Relaxed point defects in TiN (Fm-3m)

Each is one defect in a periodic cell, named by the atoms that it adds and removes. Nearby atoms may have rearranged, and its site needn't be the most stable one. Unless it was free, the lattice is the bulk crystal's, which may come from another functional.

W in place of one Ti atom (N36Ti35W), relaxed in r2SCAN:
72
Lattice="0 -4.2324 8.4648 8.4648 0 4.2324 -4.2324 8.4648 0" pbc="T T T"
W 0 0 0
N -2.116 4.232 0
N -0.001 0.002 2.145
Ti 2.115 -0.001 2.111
N 4.232 0 2.116
Ti -0.009 2.118 2.119
N 2.113 2.113 2.115
Ti -2.111 4.237 2.114
N 0.001 4.231 2.116
Ti 2.116 4.232 2.116
N -2.12 6.352 2.113
Ti -0.005 6.351 2.122
N 0 -2.116 4.232
Ti 0.009 0.005 4.245
N 2.123 0 4.232
Ti 4.22 0.009 4.237
N 6.32 -0.001 4.234
Ti -2.116 2.116 4.232
N -0.001 2.118 4.232
Ti 2.11 2.117 4.226
N 4.233 2.123 4.233
Ti 6.354 2.115 4.231
N -2.116 4.231 4.233
Ti 0.004 4.229 4.236
N 2.114 4.233 4.232
Ti 4.227 4.22 4.241
Ti -2.118 6.343 4.228
N 0.001 6.348 4.234
Ti 2.115 6.346 4.224
N 4.23 6.32 4.231
Ti -0.001 -2.122 6.35
Ti 4.232 -2.116 6.349
N 0 -0.001 6.342
Ti -0.006 2.123 6.348
N 2.116 2.116 6.349
Ti 4.239 2.11 6.35
N 6.35 2.113 6.346
Ti -2.114 4.241 6.347
N -0.001 4.233 6.347
Ti 2.115 4.239 6.342
N 2.119 6.35 6.346
Ti 4.233 6.354 6.347
N 2.113 -2.118 6.352
Ti 2.117 -0.006 6.355
N 4.233 -0.001 6.35
Ti 6.346 -0.009 6.35
N -2.118 2.119 6.351
N 4.232 4.233 6.355
N 0.002 -2.087 8.466
Ti 2.118 -2.114 8.473
N 4.231 -2.116 8.463
Ti 6.351 -2.111 8.469
Ti 0.005 0.013 8.456
N 2.118 -0.001 8.465
Ti 4.229 0.004 8.461
N 6.348 0.001 8.464
Ti -2.122 2.117 8.466
N -0.001 2.11 8.465
Ti 2.123 2.115 8.471
N 4.233 2.114 8.466
N -2.087 4.234 8.463
Ti 0.013 4.224 8.46
N 2.11 4.232 8.466
Ti 4.224 4.227 8.452
Ti 4.237 -2.118 10.576
N 6.352 -2.12 10.584
N 4.231 0.001 10.581
Ti 6.343 -0.005 10.583
N 2.119 2.119 10.582
Ti 4.241 2.115 10.578
Ti 2.117 4.233 10.587
N 4.234 4.23 10.552
